Relaxed crystal structures

CrGe (P213), relaxed in r2SCAN:
{"group": "P2_13", "cell": {"a": 4.895}, "sites": [["Cr", "4a", 0.1372, 0.1372, 0.1372], ["Ge", "4a", 0.846, 0.846, 0.846]]}

CrGe (P213), no spin, relaxed in r2SCAN:
{"group": "P2_13", "cell": {"a": 4.711}, "sites": [["Cr", "4a", 0.1362, 0.1362, 0.1362], ["Ge", "4a", 0.8462, 0.8462, 0.8462]]}

MnGe2 (I4/mcm), relaxed in r2SCAN:
{"group": "I4/mcm", "cell": {"a": 6.02, "c": 5.033}, "sites": [["Mn", "4a", 0, 0, 0.25], ["Ge", "8h", 0.1551, 0.6551, 0]]}

VMnGe2 (P21), relaxed in r2SCAN:
{"group": "P2_1", "cell": {"a": 4.844, "b": 4.904, "c": 4.867, "beta": 89.46}, "sites": [["Mn", "2a", 0.1439, 0.137, 0.8793], ["V", "2a", 0.6403, 0.3599, 0.6185], ["Ge", "2a", 0.8373, 0.8477, 0.5933], ["Ge", "2a", 0.3488, 0.6661, 0.8983]]}

CrGe (Pnma), relaxed in r2SCAN:
{"group": "Pnma", "cell": {"a": 5.941, "b": 3.078, "c": 6.632}, "sites": [["Cr", "4c", 0.0038, 0.25, 0.1893], ["Ge", "4c", 0.184, 0.25, 0.5536]]}

CrGe (Pnma), no spin, relaxed in r2SCAN:
{"group": "Pnma", "cell": {"a": 5.877, "b": 3.087, "c": 6.103}, "sites": [["Cr", "4c", 0.0051, 0.25, 0.1578], ["Ge", "4c", 0.1697, 0.25, 0.5689]]}

WGeP (C2/m), relaxed in r2SCAN:
{"group": "C2/m", "cell": {"a": 9.002, "b": 3.24, "c": 7.516, "beta": 120.69}, "sites": [["W", "4i", 0.1607, 0, 0.2124], ["Ge", "4i", 0.3953, 0, 0.1027], ["P", "4i", 0.1374, 0, 0.5318]]}

CrGe (Amm2), relaxed in r2SCAN:
{"group": "Amm2", "cell": {"a": 4.158, "b": 9.142, "c": 5.113}, "sites": [["Cr", "2a", 0, 0, 0], ["Cr", "4d", 0, 0.2427, 0.217], ["Ge", "2a", 0, 0, 0.5028], ["Ge", "4e", 0.5, 0.1634, 0.9614]]}

CrGe (C2/m), relaxed in r2SCAN:
{"group": "C2/m", "cell": {"a": 12.196, "b": 4.056, "c": 5.111, "beta": 104.51}, "sites": [["Cr", "2a", 0, 0, 0], ["Cr", "2c", 0, 0, 0.5], ["Cr", "4i", 0.2113, 0, 0.3764], ["Ge", "4i", 0.1879, 0, 0.8667], ["Ge", "4i", 0.4278, 0, 0.7053]]}
